Relaxed structures from a DFT study of the aqueous cleavage of the Si-O bond of Si(OH)3-OGe(OH)3 (a cluster model of SiGe's oxide) by water (helped by H3PO4); 3 further explicit waters

They can include metastable forms and fragments. Learned potentials proposed many of the starting structures.

The reactants' complex (1 Ge, 17 H, 15 O, 1 P and 1 Si atoms, singlet), relaxed in B3LYP-D4 in a continuum of water:
35
pbc="F F F"
O -0.638 0.197 2.315
Ge 0.054 1.753 1.811
O 1.816 1.743 1.938
O -0.616 3.059 2.791
O -0.486 2.172 0.185
Si -0.78 1.645 -1.328
O -2.016 0.571 -1.321
O 0.526 0.978 -2.04
O -1.111 2.932 -2.281
O -1.721 -2.637 0.387
O 2.577 -3.02 0.155
P 1.682 -1.695 0.05
O 1.219 -1.488 -1.369
O 2.639 -0.5 0.475
O 0.624 -1.867 1.115
O 3.193 1.248 -1.357
O -2.923 -0.426 1.046
O -1.348 -2.085 -2.056
H -0.137 -0.567 1.916
H 2.178 0.919 1.54
H -0.383 2.983 3.731
H -2.309 -1.871 0.694
H 0.748 0.028 -1.824
H -1.811 3.544 -2.007
H -0.782 -2.401 0.726
H -1.642 -2.503 -0.646
H 3.285 -3.078 -0.51
H 2.276 1.402 -1.677
H -2.431 0.297 -0.466
H 3.458 2.076 -0.925
H 2.914 0.138 -0.272
H -2.219 -0.104 1.666
H -3.778 -0.312 1.489
H -0.373 -1.97 -1.936
H -1.683 -1.162 -2.015

The products' complex (1 Ge, 17 H, 15 O, 1 P and 1 Si atoms, singlet), relaxed in B3LYP-D4 in a continuum of water:
35
pbc="F F F"
O 1.269 -1.894 -1.008
Ge 0.788 -0.438 -1.896
O 0.824 -0.824 -3.621
O -0.834 0.108 -1.411
O 2.017 0.784 -1.516
Si 1.286 0.49 2.07
O -0.174 1.219 1.902
O 1.653 0.657 3.651
O 2.447 1.166 1.156
O 1.32 3.379 -1.938
O -2.764 -1.104 -0.172
P -2.667 -1.46 1.357
O -2.423 -0.149 2.192
O -1.333 -2.288 1.545
O -3.899 -2.141 1.806
O -0.591 -3.813 -0.368
O -0.723 2.556 -0.33
O 1.153 -1.089 1.628
H 1.372 -1.679 -0.048
H -0.048 -1.077 -3.966
H -0.843 1.038 -1.051
H -0.343 1.783 1.096
H 2.378 0.134 4.025
H 2.385 1.032 0.177
H 1.986 4.016 -1.631
H 1.075 3.672 -2.83
H -1.961 -0.676 -0.614
H -1.564 0.353 2.055
H -1.103 -2.946 0.786
H 0.063 -3.196 -0.776
H -1.28 -3.944 -1.038
H -1.496 3.142 -0.337
H -0.019 3.002 -0.86
H 0.278 -1.526 1.742
H 1.77 1.71 -1.775

An intermediate (1 Ge, 17 H, 15 O, 1 P and 1 Si atoms, singlet), relaxed in B3LYP-D4 in a continuum of water:
35
pbc="F F F"
O -2.701 0.464 1.119
Ge -1.003 0.65 1.572
O -0.359 -0.807 2.386
O -0.828 1.975 2.714
O 0.033 0.926 0.184
Si 0.067 1.275 -1.419
O 1.564 0.88 -2.092
O -1.314 1.473 -2.326
O 0.402 2.953 -1.18
O -2.619 -1.52 -0.754
O 3.613 -2.72 0.606
P 2.431 -1.706 0.339
O 3.098 -0.541 -0.472
O 2.138 -1.234 1.795
O 1.253 -2.283 -0.372
O -0.183 4.122 1.205
O -0.31 -0.636 -1.806
O -1.052 -2.97 0.917
H -2.81 -0.231 0.422
H -0.733 -1.64 1.99
H -0.606 2.814 2.218
H 2.129 1.658 -2.218
H -1.621 2.39 -2.375
H 0.403 3.525 -1.961
H -2.207 -2.22 -0.189
H -3.347 -1.939 -1.238
H 4.057 -3.056 -0.193
H 2.505 -0.033 -1.112
H 1.166 -1.046 2.037
H -0.937 4.714 1.064
H 0.007 3.727 0.313
H 0.293 -1.267 -1.331
H -1.225 -0.919 -1.538
H -0.186 -2.899 0.449
H -1.117 -3.88 1.245

An intermediate (1 Ge, 17 H, 15 O, 1 P and 1 Si atoms, singlet), relaxed in B3LYP-D4 in a continuum of water:
35
pbc="F F F"
O -0.871 1.918 2.626
Ge -0.814 0.368 1.76
O 0.357 -0.639 2.662
O -2.356 -0.532 1.856
O -0.127 0.396 0.146
Si -0.643 1.606 -1.08
O -1.07 2.803 -2.261
O -2.008 1.843 -0.11
O -0.629 0.324 -2.197
O 0.803 2.436 -0.762
O 2.958 -0.277 2.212
P 3.22 0.276 0.753
O 2.217 -0.465 -0.213
O 2.768 1.782 0.763
O 4.635 0.07 0.383
O -0.742 -2.186 -1.772
O -2.339 -2.703 0.16
O 1.581 -3.008 -1.027
H -1.405 2.562 2.13
H 0.117 -0.785 3.591
H -3.109 0.022 1.587
H -1.929 2.684 -2.69
H -2.576 2.59 -0.345
H -0.79 0.579 -3.117
H -1.396 -2.373 -0.999
H 0.947 3.22 -1.313
H 1.99 -0.386 2.447
H 1.23 -0.175 -0.082
H 1.99 2.045 0.154
H 2.126 -3.324 -1.765
H -0.687 -1.169 -1.921
H -2.397 -1.935 0.78
H -3.246 -2.864 -0.143
H 0.184 -2.526 -1.496
H 2.007 -2.177 -0.719

An intermediate (1 Ge, 17 H, 15 O, 1 P and 1 Si atoms, singlet), relaxed in B3LYP-D4 in a continuum of water:
35
pbc="F F F"
O -1.093 2.483 2.565
Ge -1.539 0.777 2.407
O -0.421 -0.09 3.493
O -3.177 0.348 2.911
O -1.124 0.057 0.812
Si -1.68 1.038 -0.844
O -2.002 -0.468 -1.485
O -2.752 1.683 0.268
O -2.119 1.927 -2.216
O -0.098 1.587 -0.839
O 2.185 -0.22 2.739
P 2.284 -0.309 1.152
O 1.114 -1.161 0.652
O 2.052 1.176 0.632
O 3.661 -0.771 0.803
O -0.077 -1.308 -3.267
O 3.928 -1.98 -1.597
O 1.409 -2.457 -1.51
H -1.627 3.045 1.979
H -0.526 0.15 4.428
H -3.837 0.723 2.302
H -1.988 -1.206 -0.857
H -3.284 2.434 -0.032
H -2.967 1.697 -2.62
H -0.441 -1.921 -3.925
H 0.128 2.137 -1.605
H 1.25 -0.133 3.068
H -0.249 -0.477 0.765
H 1.213 1.32 0.1
H 2.407 -2.292 -1.686
H -0.847 -1.006 -2.728
H 3.926 -1.491 -0.729
H 4.211 -1.332 -2.26
H 0.849 -2.015 -2.248
H 1.23 -1.944 -0.631
